Relaxed crystal structures

Zr16CrAs15 (Im-3m), relaxed in r2SCAN:
{"group": "Im-3m", "cell": {"a": 10.927}, "sites": [["Zr", "8c", 0.25, 0.25, 0.25], ["Zr", "12d", 0.25, 0, 0.5], ["Zr", "12e", 0.2317, 0, 0], ["Cr", "2a", 0, 0, 0], ["As", "6b", 0, 0.5, 0.5], ["As", "24h", 0, 0.2511, 0.2511]]}

Zr16NiAs15 (Im-3m), relaxed in r2SCAN:
{"group": "Im-3m", "cell": {"a": 10.893}, "sites": [["Zr", "8c", 0.25, 0.25, 0.25], ["Zr", "12d", 0.25, 0, 0.5], ["Zr", "12e", 0.2383, 0, 0], ["Ni", "2a", 0, 0, 0], ["As", "6b", 0, 0.5, 0.5], ["As", "24h", 0, 0.2499, 0.2499]]}

Zr16SiAs15 (Im-3m), relaxed in r2SCAN:
{"group": "Im-3m", "cell": {"a": 10.911}, "sites": [["Zr", "8c", 0.25, 0.25, 0.25], ["Zr", "12d", 0.25, 0, 0.5], ["Zr", "12e", 0.2425, 0, 0], ["Si", "2a", 0, 0, 0], ["As", "6b", 0, 0.5, 0.5], ["As", "24h", 0, 0.2501, 0.2501]]}

Zr16PdAs15 (Im-3m), relaxed in r2SCAN:
{"group": "Im-3m", "cell": {"a": 10.915}, "sites": [["Zr", "8c", 0.25, 0.25, 0.25], ["Zr", "12d", 0.25, 0, 0.5], ["Zr", "12e", 0.2515, 0, 0], ["Pd", "2a", 0, 0, 0], ["As", "6b", 0, 0.5, 0.5], ["As", "24h", 0, 0.2496, 0.2496]]}

LiZr16As15 (Im-3m), relaxed in r2SCAN:
{"group": "Im-3m", "cell": {"a": 10.908}, "sites": [["Li", "2a", 0, 0, 0], ["Zr", "8c", 0.25, 0.25, 0.25], ["Zr", "12d", 0.25, 0, 0.5], ["Zr", "12e", 0.2564, 0, 0], ["As", "6b", 0, 0.5, 0.5], ["As", "24h", 0, 0.2492, 0.2492]]}

MgZr16As15 (Im-3m), relaxed in r2SCAN:
{"group": "Im-3m", "cell": {"a": 10.943}, "sites": [["Mg", "2a", 0, 0, 0], ["Zr", "8c", 0.25, 0.25, 0.25], ["Zr", "12d", 0.25, 0, 0.5], ["Zr", "12e", 0.2608, 0, 0], ["As", "6b", 0, 0.5, 0.5], ["As", "24h", 0, 0.2493, 0.2493]]}

Zr16BiAs15 (Im-3m), relaxed in r2SCAN:
{"group": "Im-3m", "cell": {"a": 10.988}, "sites": [["Zr", "8c", 0.25, 0.25, 0.25], ["Zr", "12d", 0.25, 0, 0.5], ["Zr", "12e", 0.2659, 0, 0], ["Bi", "2a", 0, 0, 0], ["As", "6b", 0, 0.5, 0.5], ["As", "24h", 0, 0.2495, 0.2495]]}

Zr16PtAs15 (Im-3m), relaxed in r2SCAN:
{"group": "Im-3m", "cell": {"a": 10.924}, "sites": [["Zr", "8c", 0.25, 0.25, 0.25], ["Zr", "12d", 0.25, 0, 0.5], ["Zr", "12e", 0.2486, 0, 0], ["Pt", "2a", 0, 0, 0], ["As", "6b", 0, 0.5, 0.5], ["As", "24h", 0, 0.2498, 0.2498]]}
